Relaxed structures from a DFT study of these cases:
- bis(tert-butylimido)bis(dimethylamido)molybdenum adsorbed on a full inhibitor layer of ethanol (bound by EtOH → C2H5O* + ½ H2; 5.9 per nm²) on bare Mo(110)
- the reaction [C2H5O]* + Mo(NtBu)2(NMe2)2 → NMe2* + [C2H5O]Mo(NtBu)2(NMe2) (Mo(NtBu)2(NMe2)2 = bis(tert-butylimido)bis(dimethylamido)molybdenum) at a full inhibitor layer of ethanol (bound by EtOH → C2H5O* + ½ H2; 5.9 per nm²) on bare Mo(110)
- the reaction Mo(NtBu)2(NMe2)2 → Mo(NtBu)2(NMe2)* + NMe2* (Mo(NtBu)2(NMe2)2 = bis(tert-butylimido)bis(dimethylamido)molybdenum) at a full inhibitor layer of ethanol (bound by EtOH → C2H5O* + ½ H2; 5.9 per nm²) on bare Mo(110)
- the reaction Mo(NtBu)2(NMe2)2 → Mo(NtBu)(NMe2)2* + NtBu* (Mo(NtBu)2(NMe2)2 = bis(tert-butylimido)bis(dimethylamido)molybdenum) at a full inhibitor layer of ethanol (bound by EtOH → C2H5O* + ½ H2; 5.9 per nm²) on bare Mo(110)
- bis(tert-butylimido)bis(dimethylamido)molybdenum adsorbed on a full inhibitor layer of ethanol (bound by EtOH → C2H5O* + ½ H2; 5.9 per nm²), less one molecule per cell, on bare Mo(110)
- the reaction Mo(NtBu)2(NMe2)2 → Mo(NtBu)2(NMe2)* + NMe2* (Mo(NtBu)2(NMe2)2 = bis(tert-butylimido)bis(dimethylamido)molybdenum) at a full inhibitor layer of ethanol (bound by EtOH → C2H5O* + ½ H2; 5.9 per nm²), less one molecule per cell, on bare Mo(110)
- the reaction [C2H5O]* + Mo(NtBu)2(NMe2)2 → NMe2* + [C2H5O]Mo(NtBu)2(NMe2) (Mo(NtBu)2(NMe2)2 = bis(tert-butylimido)bis(dimethylamido)molybdenum) at a full inhibitor layer of ethanol (bound by EtOH → C2H5O* + ½ H2; 5.9 per nm²), less one molecule per cell, on bare Mo(110)
- the reaction Mo(NtBu)2(NMe2)2 → Mo(NtBu)(NMe2)2* + NtBu* (Mo(NtBu)2(NMe2)2 = bis(tert-butylimido)bis(dimethylamido)molybdenum) at a full inhibitor layer of ethanol (bound by EtOH → C2H5O* + ½ H2; 5.9 per nm²), less one molecule per cell, on bare Mo(110)

They can include metastable forms and reference structures, such as a clean host or a free molecule. Learned potentials proposed many of the starting structures, and made any amorphous part.

A slab (C18H46Mo88NO8), relaxed in r2SCAN+rVV10 with the first 44 atoms held:
161
Lattice="12.9631 0 0 -6.1003 11.8623 0 0 0 32.5" pbc="T T F"
Mo 6.482 0 6
Mo 9.15 0.539 6
Mo 11.819 1.078 6
Mo 1.525 1.618 6
Mo 4.194 2.157 6
Mo 6.863 2.696 6
Mo 9.532 3.235 6
Mo -0.762 3.774 6
Mo 1.906 4.314 6
Mo 4.575 4.853 6
Mo 7.244 5.392 6
Mo -3.05 5.931 6
Mo -0.381 6.47 6
Mo 2.288 7.01 6
Mo 4.957 7.549 6
Mo 7.625 8.088 6
Mo -2.669 8.627 6
Mo 0 9.166 6
Mo 2.669 9.706 6
Mo 5.338 10.245 6
Mo -4.957 10.784 6
Mo -2.288 11.323 6
Mo 0 0 8.223
Mo 2.669 0.539 8.223
Mo 5.338 1.078 8.223
Mo 8.007 1.618 8.223
Mo 10.676 2.157 8.223
Mo 0.381 2.696 8.223
Mo 3.05 3.235 8.223
Mo 5.719 3.774 8.223
Mo 8.388 4.314 8.223
Mo -1.906 4.853 8.223
Mo 0.763 5.392 8.223
Mo 3.431 5.931 8.223
Mo 6.1 6.47 8.223
Mo 8.769 7.01 8.223
Mo -1.525 7.549 8.223
Mo 1.144 8.088 8.223
Mo 3.813 8.627 8.223
Mo 6.482 9.166 8.223
Mo -3.813 9.706 8.223
Mo -1.144 10.245 8.223
Mo 1.525 10.784 8.223
Mo 4.194 11.323 8.223
Mo 6.489 0.004 10.448
Mo 9.159 0.523 10.422
Mo 11.806 1.076 10.444
Mo 4.177 2.175 10.431
Mo 9.519 3.228 10.444
Mo -2.665 8.62 10.398
Mo -4.954 10.776 10.443
Mo -2.283 11.318 10.449
Mo 1.516 1.601 10.473
Mo 6.864 2.709 10.457
Mo -0.759 3.773 10.477
Mo 1.887 4.302 10.475
Mo 4.589 4.885 10.46
Mo 7.254 5.394 10.488
Mo 9.912 5.931 10.451
Mo -0.386 6.454 10.478
Mo 2.293 7.01 10.472
Mo 4.943 7.552 10.461
Mo 7.628 8.083 10.461
Mo 0.001 9.165 10.458
Mo 2.679 9.721 10.454
Mo 5.327 10.228 10.504
Mo 2.635 0.644 12.603
Mo 5.333 1.044 12.58
Mo 8.025 1.687 12.594
Mo 10.67 2.025 12.566
Mo 3.127 3.317 12.589
Mo 5.701 3.612 12.624
Mo -1.926 4.692 12.594
Mo 3.401 5.885 12.608
Mo 8.838 7.016 12.588
Mo -1.558 7.517 12.593
Mo 1.167 8.117 12.57
Mo 6.52 9.139 12.561
Mo -3.789 9.795 12.573
Mo -1.266 10.215 12.603
Mo 1.457 10.885 12.585
Mo 12.92 0 12.667
Mo 8.471 4.366 12.688
Mo 0.793 5.467 12.717
Mo 6.123 6.541 12.67
Mo 4.166 11.273 12.697
Mo 0.326 2.604 12.755
Mo 3.657 8.667 12.784
O 2.147 2.223 14.132
O 7.424 3.165 14.108
O -0.311 4.22 14.11
O 4.506 6.864 14.134
O -0.003 7.19 14.117
O -5.29 10.342 14.071
O -0.261 11.352 14.109
O 7.711 6.131 14.213
N 3.812 10.027 14.506
H 1.777 10.555 14.814
H 5.737 9.274 14.875
H 8.712 7.744 15.015
H 0.145 8.894 15.227
H -1.808 4.898 15.33
C 7.992 6.976 15.339
C 5.72 0.107 15.393
H 4.802 0.712 15.38
C 2.57 2.692 15.421
H 3.667 2.718 15.418
C -0.986 4.172 15.382
H 4.75 5.267 15.376
C 0.011 7.824 15.406
C 4.926 9.779 15.405
C 2.704 10.398 15.372
H -3.079 11.171 15.371
H 6.568 0.79 15.489
C 7.797 3.061 15.491
H -1.434 3.174 15.465
H 2.225 3.725 15.516
H 2.412 6.059 15.546
C 4.52 6.334 15.463
H -2.117 7.815 15.509
C -5.103 10.452 15.493
H 7.072 7.515 15.594
H -3.212 9.439 15.568
H 8.196 2.053 15.654
H 8.619 3.759 15.672
H 5.31 10.715 15.831
H -5.554 11.395 15.813
C -3.651 10.388 15.873
H 2.928 11.322 15.926
H 5.322 6.823 16.026
H 0.875 7.464 15.967
H 7.324 9.64 15.988
H 2.489 9.605 16.106
H 5.794 2.676 16.19
C 3.196 6.521 16.152
C -1.272 7.585 16.162
H 4.624 9.125 16.24
H 6.279 4.369 16.259
H 9.428 5.68 16.274
H 2.965 7.581 16.27
H 0.984 1.654 16.447
C 6.627 3.348 16.4
H 0.476 5.38 16.418
C 8.543 6.256 16.545
H -1.37 6.556 16.493
H -1.21 10.292 16.463
H 2.564 0.869 16.577
C 2.058 1.83 16.551
C -0.107 4.474 16.574
C -0.418 11.026 16.575
H 0.527 10.506 16.725
H 0.569 3.657 16.797
H 7.811 5.59 16.998
H -1.317 8.226 17.046
H -3.547 10.493 16.958
H 3.211 6.051 17.14
H 8.842 6.996 17.294
H 6.924 3.222 17.446
H 2.237 2.33 17.507
H -0.744 4.624 17.45
H -0.624 11.615 17.475

A molecule (C12H29MoN3O), relaxed in r2SCAN+rVV10:
46
C12H29MoN3O
C -1.027 0.626 -3.436
C -0.246 -0.672 -3.378
O 0.832 -0.591 -2.472
H -1.829 0.563 -4.176
H -0.369 1.454 -3.705
H -1.473 0.842 -2.463
H -0.909 -1.5 -3.091
H 0.173 -0.906 -4.364
Mo 0.814 -0.509 -0.562
C -0.652 2.9 0.209
C 0.771 2.446 0.551
C 0.958 2.387 2.071
C 1.788 3.412 -0.068
N 0.999 1.136 0.002
H -1.382 2.208 0.629
H -0.788 2.93 -0.874
H -0.842 3.897 0.613
H 1.965 2.045 2.313
H 0.81 3.375 2.514
H 0.244 1.692 2.514
H 1.673 3.438 -1.152
H 2.805 3.089 0.161
H 1.646 4.421 0.326
C -3.051 -0.786 -0.154
C -1.931 -1.422 0.676
C -1.855 -0.76 2.054
C -2.182 -2.927 0.831
N -0.68 -1.243 -0.014
H -2.877 0.285 -0.265
H -3.087 -1.235 -1.149
H -4.018 -0.935 0.331
H -2.788 -0.909 2.603
H -1.035 -1.186 2.634
H -1.679 0.311 1.948
H -2.213 -3.408 -0.148
H -3.131 -3.107 1.34
H -1.381 -3.385 1.414
C 3.495 -0.971 0.792
N 2.303 -1.533 0.191
C 2.192 -2.959 0.427
H 4.394 -1.446 0.377
H 3.507 -1.138 1.879
H 3.551 0.098 0.602
H 1.285 -3.356 -0.026
H 2.17 -3.183 1.503
H 3.05 -3.488 -0.007

A slab (C28H70Mo89N4O8), relaxed in r2SCAN+rVV10 with the first 44 atoms held:
199
Lattice="12.9631 0 0 -6.1003 11.8623 0 0 0 32.5" pbc="T T F"
Mo 6.482 0 6
Mo 9.15 0.539 6
Mo 11.819 1.078 6
Mo 1.525 1.618 6
Mo 4.194 2.157 6
Mo 6.863 2.696 6
Mo 9.532 3.235 6
Mo -0.762 3.774 6
Mo 1.906 4.314 6
Mo 4.575 4.853 6
Mo 7.244 5.392 6
Mo -3.05 5.931 6
Mo -0.381 6.47 6
Mo 2.288 7.01 6
Mo 4.957 7.549 6
Mo 7.625 8.088 6
Mo -2.669 8.627 6
Mo 0 9.166 6
Mo 2.669 9.706 6
Mo 5.338 10.245 6
Mo -4.957 10.784 6
Mo -2.288 11.323 6
Mo 0 0 8.223
Mo 2.669 0.539 8.223
Mo 5.338 1.078 8.223
Mo 8.007 1.618 8.223
Mo 10.676 2.157 8.223
Mo 0.381 2.696 8.223
Mo 3.05 3.235 8.223
Mo 5.719 3.774 8.223
Mo 8.388 4.314 8.223
Mo -1.906 4.853 8.223
Mo 0.763 5.392 8.223
Mo 3.431 5.931 8.223
Mo 6.1 6.47 8.223
Mo 8.769 7.01 8.223
Mo -1.525 7.549 8.223
Mo 1.144 8.088 8.223
Mo 3.813 8.627 8.223
Mo 6.482 9.166 8.223
Mo -3.813 9.706 8.223
Mo -1.144 10.245 8.223
Mo 1.525 10.784 8.223
Mo 4.194 11.323 8.223
Mo 1.541 1.598 10.439
Mo 4.192 2.17 10.448
Mo 6.863 2.696 10.445
Mo 9.537 3.228 10.409
Mo 1.897 4.309 10.438
Mo -2.69 8.617 10.442
Mo 2.681 9.717 10.409
Mo -4.956 10.767 10.43
Mo 6.494 0.002 10.459
Mo 9.168 0.541 10.465
Mo 11.828 1.069 10.474
Mo -0.759 3.772 10.468
Mo 4.57 4.878 10.451
Mo 7.266 5.404 10.46
Mo 9.906 5.928 10.455
Mo -0.391 6.466 10.487
Mo 2.276 7.009 10.478
Mo 4.942 7.554 10.458
Mo 7.61 8.07 10.502
Mo 0.004 9.167 10.475
Mo 5.328 10.249 10.455
Mo -2.262 11.342 10.476
Mo 5.736 3.723 12.535
Mo 1.189 8.148 12.549
Mo 0.005 0.089 12.618
Mo 2.553 0.505 12.595
Mo 8.018 1.735 12.562
Mo 0.368 2.805 12.596
Mo 3.105 3.248 12.617
Mo -1.97 4.714 12.593
Mo 3.391 5.827 12.618
Mo 3.885 8.618 12.634
Mo 6.537 9.17 12.596
Mo -3.747 9.781 12.603
Mo -1.213 10.195 12.591
Mo 1.53 10.844 12.622
Mo 4.107 11.204 12.622
Mo 5.375 1.149 12.748
Mo 10.612 2.105 12.681
Mo 8.383 4.35 12.655
Mo 0.797 5.446 12.745
Mo 6.049 6.403 12.707
Mo 8.86 7.063 12.737
Mo -1.561 7.522 12.662
O 11.344 0.471 14.048
O 3.608 1.602 14.076
O -0.403 4.265 14.089
O 7.686 5.842 14.112
O 4.371 6.993 14.116
O 0.105 7.097 14.071
O 8.121 8.718 14.086
O -0.103 11.322 14.058
C 11.503 0.211 15.448
C 0.315 7.452 15.448
H -1.342 8.808 15.432
C 3.347 1.611 15.481
C -0.701 4.197 15.485
C 7.507 5.557 15.507
C 4.077 6.892 15.516
H 1.12 8.198 15.48
C 8.262 8.79 15.511
H -3.197 10.323 15.546
H 5.871 11.085 15.534
C 0.033 11.22 15.483
H 7.658 0.864 15.589
H 2.273 1.435 15.61
H -1.495 3.448 15.607
H 3.274 3.753 15.563
H 6.713 4.8 15.572
H 3.072 6.464 15.614
H 3.468 8.943 15.648
H 9.059 4.087 15.725
H 0.686 10.365 15.688
H -4.84 10.938 15.69
H 3.385 11.409 15.668
H -1.115 5.165 15.785
H -4.017 7.987 15.805
H 3.876 0.771 15.94
H 12.198 0.96 15.85
H 6.041 1.469 15.912
H -0.953 10.998 15.907
H 0.876 2.849 16.02
H 4.834 3.085 16.033
H 9.596 5.752 15.965
H 4.783 6.186 15.966
H 7.149 6.47 15.994
H 0.667 6.563 15.981
H 7.281 8.582 15.954
C -4.178 10.123 15.988
C 6.709 0.623 16.07
C 3.755 2.928 16.097
H 1.32 4.551 16.127
H -1.725 7.224 16.093
C -0.954 7.996 16.054
H 5.149 8.672 16.107
C 10.18 0.23 16.166
H 9.742 1.23 16.162
C 8.776 5.054 16.152
C 4.142 8.253 16.168
C 0.513 3.838 16.301
H 6.875 0.498 17.144
H 3.452 2.958 17.147
H -0.774 8.368 17.066
H -4.087 10.111 17.079
H 8.638 4.952 17.234
H 3.85 8.193 17.22
H 4.211 11.767 17.2
H 0.264 3.835 17.366
H -3.359 7.517 17.84
H 10.835 2.998 18.058
H 6.477 4.086 18.121
H 6.2 6.612 18.143
H -1.383 6.013 18.196
H 8.432 2.302 18.433
H 11.421 1.401 18.561
H 4.814 3.902 18.7
H 4.534 6.408 18.711
H 8.95 0.684 18.941
C 11.139 2.394 18.916
C -3.406 7.651 18.931
C 5.851 4.029 19.014
C 5.573 6.516 19.032
H 8.518 7.817 19.212
H -2.83 8.556 19.172
C 8.749 1.7 19.287
C -1.486 6.248 19.266
H -0.95 2.859 19.376
H -0.864 7.131 19.47
H 6.153 3.152 19.588
N -2.869 6.496 19.618
H 5.665 7.431 19.62
H -1.086 5.411 19.838
C 9.995 2.307 19.935
C 5.999 5.296 19.857
H 7.932 1.668 20.01
N 7.363 5.484 20.264
N 9.721 3.638 20.399
Mo 9.046 5.229 20.701
H 10.653 0.436 20.817
H 4.077 5.067 20.844
C 10.429 1.457 21.135
C 5.128 5.189 21.116
H 11.321 1.88 21.599
H 5.438 4.33 21.714
H 5.23 6.088 21.725
H 9.633 1.423 21.882
N 9.222 5.564 22.633
H 7.738 7.046 22.634
H 10.685 4.111 22.991
C 8.425 6.557 23.323
C 10.124 4.873 23.528
H 9.062 7.329 23.778
H -2.125 5.571 23.989
H 7.837 6.097 24.131
H 9.57 4.387 24.345

A slab (C28H70Mo89N4O8), relaxed in r2SCAN+rVV10 with the first 44 atoms held:
199
Lattice="12.9631 0 0 -6.1003 11.8623 0 0 0 32.5" pbc="T T F"
Mo 6.482 0 6
Mo 9.15 0.539 6
Mo 11.819 1.078 6
Mo 1.525 1.618 6
Mo 4.194 2.157 6
Mo 6.863 2.696 6
Mo 9.532 3.235 6
Mo -0.762 3.774 6
Mo 1.906 4.314 6
Mo 4.575 4.853 6
Mo 7.244 5.392 6
Mo -3.05 5.931 6
Mo -0.381 6.47 6
Mo 2.288 7.01 6
Mo 4.957 7.549 6
Mo 7.625 8.088 6
Mo -2.669 8.627 6
Mo 0 9.166 6
Mo 2.669 9.706 6
Mo 5.338 10.245 6
Mo -4.957 10.784 6
Mo -2.288 11.323 6
Mo 0 0 8.223
Mo 2.669 0.539 8.223
Mo 5.338 1.078 8.223
Mo 8.007 1.618 8.223
Mo 10.676 2.157 8.223
Mo 0.381 2.696 8.223
Mo 3.05 3.235 8.223
Mo 5.719 3.774 8.223
Mo 8.388 4.314 8.223
Mo -1.906 4.853 8.223
Mo 0.763 5.392 8.223
Mo 3.431 5.931 8.223
Mo 6.1 6.47 8.223
Mo 8.769 7.01 8.223
Mo -1.525 7.549 8.223
Mo 1.144 8.088 8.223
Mo 3.813 8.627 8.223
Mo 6.482 9.166 8.223
Mo -3.813 9.706 8.223
Mo -1.144 10.245 8.223
Mo 1.525 10.784 8.223
Mo 4.194 11.323 8.223
Mo 1.538 1.595 10.443
Mo 4.191 2.167 10.448
Mo 6.864 2.696 10.445
Mo 9.536 3.231 10.402
Mo 1.897 4.306 10.433
Mo 4.571 4.875 10.447
Mo -2.69 8.619 10.444
Mo 2.685 9.715 10.414
Mo -4.958 10.768 10.434
Mo 6.494 0 10.457
Mo 9.168 0.54 10.463
Mo 11.828 1.067 10.476
Mo -0.76 3.774 10.463
Mo 7.266 5.406 10.46
Mo 9.908 5.932 10.456
Mo -0.39 6.468 10.487
Mo 2.278 7.009 10.476
Mo 4.943 7.554 10.458
Mo 7.611 8.072 10.501
Mo 0.004 9.166 10.476
Mo 5.327 10.25 10.46
Mo -2.263 11.341 10.477
Mo 5.739 3.716 12.533
Mo 1.192 8.147 12.549
Mo -0.001 0.09 12.644
Mo 2.549 0.5 12.601
Mo 8.018 1.734 12.563
Mo 0.373 2.806 12.589
Mo 3.109 3.243 12.616
Mo -1.97 4.722 12.592
Mo 3.395 5.822 12.606
Mo 3.89 8.611 12.646
Mo 6.527 9.174 12.598
Mo -3.75 9.785 12.606
Mo -1.21 10.191 12.598
Mo 1.533 10.844 12.618
Mo 4.096 11.205 12.634
Mo 5.386 1.14 12.748
Mo 10.605 2.12 12.658
Mo 8.393 4.349 12.655
Mo 0.8 5.444 12.733
Mo 6.043 6.408 12.699
Mo 8.859 7.065 12.735
Mo -1.557 7.529 12.668
O 11.29 0.551 14.039
O 3.633 1.586 14.065
O -0.393 4.274 14.078
O 7.675 5.843 14.097
O 4.371 6.937 14.135
O 0.11 7.088 14.069
O 8.114 8.721 14.077
O -0.084 11.305 14.068
H 8.012 0.488 15.548
C 11.23 0.687 15.465
C 3.464 1.566 15.482
C -0.643 4.179 15.48
H 6.716 4.772 15.543
C 7.48 5.559 15.49
H 3.039 6.218 15.521
C 4.058 6.627 15.5
C 0.351 7.398 15.452
H 1.15 8.15 15.487
C 8.204 8.803 15.504
C 0.133 11.148 15.477
H -1.461 3.462 15.61
H 3.436 3.704 15.616
H -1.319 8.743 15.559
H 0.664 10.201 15.619
H -3.286 10.365 15.601
H 2.4 1.402 15.683
H 10.409 1.38 15.695
H -4.948 10.949 15.656
H 12.172 1.146 15.789
H 0.927 2.777 15.847
H 9.068 4.137 15.751
H -1.007 5.151 15.827
H 4.735 5.835 15.834
H -4.071 8.015 15.83
H 3.955 10.791 15.794
H 4.013 0.709 15.885
H 6.533 1.385 15.893
H 5.017 2.992 15.937
H 0.731 6.496 15.942
H 7.21 8.578 15.906
H 5.696 10.516 15.863
C 7.039 0.43 16.046
H 9.556 5.818 15.982
H 7.077 6.458 15.966
H 3.48 8.628 15.994
C -4.284 10.149 15.995
H -0.843 11.061 15.968
C 3.943 2.861 16.092
H 1.402 4.455 16.094
H -1.667 7.121 16.15
C -0.904 7.901 16.122
C 4.903 11.217 16.13
C 0.587 3.741 16.231
C 8.751 5.101 16.16
C 4.151 7.853 16.372
H 5.164 8.259 16.375
H 7.196 0.278 17.118
H -0.688 8.222 17.145
H -4.249 10.145 17.089
H 3.733 2.878 17.164
H 8.591 5.006 17.238
H 4.878 11.334 17.218
H 0.373 3.645 17.298
H 3.87 7.609 17.4
H 10.765 3.771 17.823
H -3.258 7.569 17.892
H 6.665 3.225 17.994
H 7.293 7.67 18
H 11.188 2.07 18.1
H 9.495 2.601 18.197
C 10.527 2.884 18.412
H 5.601 1.94 18.591
H 4.889 4.924 18.595
C 6.379 2.652 18.879
C -3.204 7.473 18.985
C 7.368 7.633 19.097
H 7.252 2.094 19.222
H -2.344 6.852 19.233
H 3.819 3.702 19.307
H -3.034 8.481 19.393
C 4.656 4.374 19.51
N 8.542 6.891 19.507
H 6.462 7.17 19.487
H 7.407 8.672 19.456
H -0.507 4.43 19.613
H -0.128 2.722 19.909
C 10.709 3.179 19.903
C 5.883 3.584 19.986
C -0.791 3.545 20.186
N 9.888 4.303 20.269
N 6.912 4.525 20.33
H 4.349 5.088 20.277
H 10.926 1.097 20.484
H 9.259 1.705 20.546
Mo 8.47 5.276 20.629
C 10.303 1.959 20.737
H 4.746 2.043 21.011
C 5.529 2.77 21.237
H -0.652 3.763 21.246
H 6.411 2.236 21.597
H 10.416 2.173 21.801
H 5.177 3.428 22.033
N 8.541 5.695 22.551
H -2.34 5.513 22.704
H 6.466 5.89 22.764
C 9.764 5.769 23.322
C 7.373 5.979 23.358
H -3.044 6.78 23.726
H 7.415 6.996 23.774
H 9.73 5.077 24.177
H 7.304 5.282 24.206

A slab (C16H40Mo88O8), relaxed in r2SCAN+rVV10 with the first 44 atoms held:
152
Lattice="12.9631 0 0 -6.1003 11.8623 0 0 0 25" pbc="T T F"
Mo 6.482 0 6
Mo 9.15 0.539 6
Mo 11.819 1.078 6
Mo 1.525 1.618 6
Mo 4.194 2.157 6
Mo 6.863 2.696 6
Mo 9.532 3.235 6
Mo -0.762 3.774 6
Mo 1.906 4.314 6
Mo 4.575 4.853 6
Mo 7.244 5.392 6
Mo -3.05 5.931 6
Mo -0.381 6.47 6
Mo 2.288 7.01 6
Mo 4.957 7.549 6
Mo 7.625 8.088 6
Mo -2.669 8.627 6
Mo 0 9.166 6
Mo 2.669 9.706 6
Mo 5.338 10.245 6
Mo -4.957 10.784 6
Mo -2.288 11.323 6
Mo 0 0 8.223
Mo 2.669 0.539 8.223
Mo 5.338 1.078 8.223
Mo 8.007 1.618 8.223
Mo 10.676 2.157 8.223
Mo 0.381 2.696 8.223
Mo 3.05 3.235 8.223
Mo 5.719 3.774 8.223
Mo 8.388 4.314 8.223
Mo -1.906 4.853 8.223
Mo 0.763 5.392 8.223
Mo 3.431 5.931 8.223
Mo 6.1 6.47 8.223
Mo 8.769 7.01 8.223
Mo -1.525 7.549 8.223
Mo 1.144 8.088 8.223
Mo 3.813 8.627 8.223
Mo 6.482 9.166 8.223
Mo -3.813 9.706 8.223
Mo -1.144 10.245 8.223
Mo 1.525 10.784 8.223
Mo 4.194 11.323 8.223
Mo 1.539 1.595 10.444
Mo 4.19 2.167 10.449
Mo 6.863 2.695 10.444
Mo 9.536 3.231 10.401
Mo 1.897 4.306 10.433
Mo 4.57 4.876 10.447
Mo -2.69 8.618 10.444
Mo 2.684 9.715 10.415
Mo -4.957 10.768 10.435
Mo 6.494 0 10.457
Mo 9.168 0.54 10.463
Mo 11.828 1.066 10.474
Mo -0.759 3.774 10.464
Mo 7.266 5.406 10.458
Mo 9.909 5.931 10.454
Mo -0.39 6.467 10.486
Mo 2.276 7.009 10.477
Mo 4.944 7.555 10.459
Mo 7.612 8.072 10.502
Mo 0.004 9.166 10.476
Mo 5.327 10.25 10.46
Mo -2.264 11.341 10.479
Mo 5.739 3.719 12.533
Mo 0 0.084 12.64
Mo 2.548 0.503 12.605
Mo 8.015 1.737 12.561
Mo 0.373 2.807 12.59
Mo 3.107 3.244 12.618
Mo 8.389 4.351 12.647
Mo -1.967 4.722 12.59
Mo 3.395 5.822 12.605
Mo 1.19 8.144 12.552
Mo 3.89 8.613 12.644
Mo 6.531 9.174 12.601
Mo -3.751 9.783 12.609
Mo -1.212 10.192 12.597
Mo 1.532 10.847 12.617
Mo 4.097 11.207 12.633
Mo 5.38 1.144 12.75
Mo 10.603 2.123 12.656
Mo 0.796 5.446 12.737
Mo 6.046 6.404 12.701
Mo 8.861 7.068 12.738
Mo -1.559 7.528 12.666
O 11.299 0.558 14.034
O 3.628 1.596 14.073
O -0.395 4.271 14.085
O 7.683 5.841 14.099
O 4.375 6.941 14.128
O 0.102 7.091 14.075
O 8.118 8.714 14.088
O -0.089 11.307 14.065
C 11.259 0.689 15.462
C 3.471 1.579 15.494
C -0.638 4.202 15.491
H 6.739 4.747 15.535
C 7.511 5.526 15.487
H 3.049 6.214 15.515
C 4.06 6.639 15.494
C 0.337 7.418 15.455
H 1.13 8.175 15.484
H -1.346 8.747 15.535
C 8.23 8.798 15.515
C 0.117 11.146 15.475
H 8.005 0.472 15.574
H -1.455 3.489 15.642
H 9.102 4.095 15.645
H 0.644 10.198 15.618
H -3.289 10.39 15.577
H 2.407 1.433 15.704
H 10.443 1.382 15.705
H 3.461 3.715 15.66
H -4.96 10.943 15.651
H 12.207 1.143 15.774
H -0.997 5.181 15.819
H 4.75 5.863 15.838
H -4.02 8.028 15.832
H 5.719 10.512 15.831
H 3.98 10.798 15.806
H 4.007 0.711 15.889
H 6.527 1.382 15.884
H 0.933 2.805 15.885
H 5.047 2.988 15.898
H 7.249 8.555 15.937
H 9.592 5.762 15.965
H 7.133 6.419 15.995
H 0.723 6.525 15.956
H 3.454 8.639 15.956
C -4.277 10.159 15.987
H -0.862 11.059 15.959
C 7.022 0.423 16.053
C 3.982 2.863 16.104
H 1.412 4.486 16.088
C 8.792 5.034 16.114
C -0.923 7.922 16.117
C 4.938 11.216 16.123
C 0.596 3.778 16.245
H -1.68 7.138 16.168
C 4.131 7.877 16.35
H 5.139 8.295 16.353
H 7.157 0.273 17.128
H -0.706 8.27 17.131
H -4.226 10.167 17.081
H 3.82 2.866 17.185
H 8.646 4.873 17.185
H 4.941 11.325 17.211
H 0.385 3.708 17.316
H 3.846 7.643 17.38
